Relaxed point defects in Hf4Zr3N8 (C2/m)

Each is one defect in a periodic cell, named by the atoms that it adds and removes. Nearby atoms may have rearranged, and its site needn't be the most stable one. Unless it was free, the lattice is the bulk crystal's, which may come from another functional.

C in place of one N atom (CHf24N47Zr18), relaxed in LDA:
90
Lattice="-4.4584 8.9388 4.4711 -4.4584 -8.9388 4.4711 8.9475 4.4694 4.4693" pbc="T T T"
Hf 0.002 0.003 0.003
N 0 -0.008 2.148
N -2.224 -2.226 2.234
Zr 0.008 -2.234 2.237
Hf -2.228 0.009 2.237
C -2.226 2.223 2.237
Zr 0.003 2.234 2.235
N 2.254 2.258 2.238
Zr -2.224 4.466 2.235
N -4.445 -6.786 4.463
Hf -2.219 -6.704 4.476
N -2.143 -4.468 4.488
Hf 0.014 -4.468 4.471
N 0.011 -2.315 4.471
N -4.457 -2.154 4.474
Hf -2.226 -2.234 4.47
Hf -4.454 0.005 4.47
N -2.302 -0.009 4.465
N 2.326 0.002 4.488
Hf 4.482 0.001 4.47
N -4.466 2.152 4.481
Hf -2.222 2.236 4.462
Hf 2.252 2.238 4.469
N 4.482 2.154 4.473
Hf 6.714 2.236 4.471
N 0.024 2.321 4.481
N -2.141 4.479 4.495
Hf 0.011 4.469 4.47
N 2.169 4.473 4.456
N 6.797 4.46 4.478
N 0.015 6.625 4.471
Hf -2.219 6.708 4.473
Hf 2.243 6.706 4.475
N -4.454 6.788 4.471
N 0 -4.466 6.621
N -4.47 0 6.623
N 4.469 0.001 6.62
N 0.002 4.472 6.622
N 4.462 8.947 6.618
Hf -2.214 -4.469 6.707
N -2.214 -2.253 6.709
N -6.687 -2.201 6.71
Zr -4.451 -2.231 6.705
Zr 0.021 -2.232 6.703
N 2.25 -2.211 6.695
Zr 4.482 -2.235 6.705
Hf -6.683 0.009 6.707
Zr -2.219 0.004 6.709
Hf 2.253 0 6.705
N -6.685 2.215 6.707
Zr -4.446 2.236 6.709
Zr 0.014 2.237 6.711
N 2.25 2.216 6.704
Zr 4.489 2.235 6.71
N -2.215 2.257 6.717
Zr -6.687 4.461 6.709
Hf -2.216 4.469 6.709
Zr 2.25 4.473 6.709
N -2.223 6.685 6.701
Zr 0.01 6.705 6.708
N 2.242 6.726 6.705
Zr 4.492 6.705 6.706
Zr -2.212 8.942 6.707
Hf 2.25 8.939 6.706
N -4.424 -4.461 6.795
N 0.035 0.003 6.793
N -4.435 4.471 6.794
N 4.494 4.462 6.794
N 0.036 8.941 6.791
N 0.012 -2.149 8.932
N -6.756 0.001 8.924
Hf 0.026 -0.001 8.945
N 2.177 0.01 8.917
Hf -2.212 2.236 8.949
N 0.023 2.156 8.941
Hf 2.26 2.238 8.942
N -4.445 2.316 8.943
N -2.288 4.472 8.925
Hf -2.21 6.706 8.934
Hf 2.256 6.705 8.938
N 0.023 6.786 8.943
N 2.179 8.94 8.927
Hf 2.258 -2.236 8.951
N -2.134 0.003 8.958
N 2.334 4.469 8.96
Zr -4.43 2.237 11.177
N -2.199 2.215 11.184
Zr 0.027 2.239 11.174
Zr -2.205 4.473 11.174
N 0.049 4.47 11.262
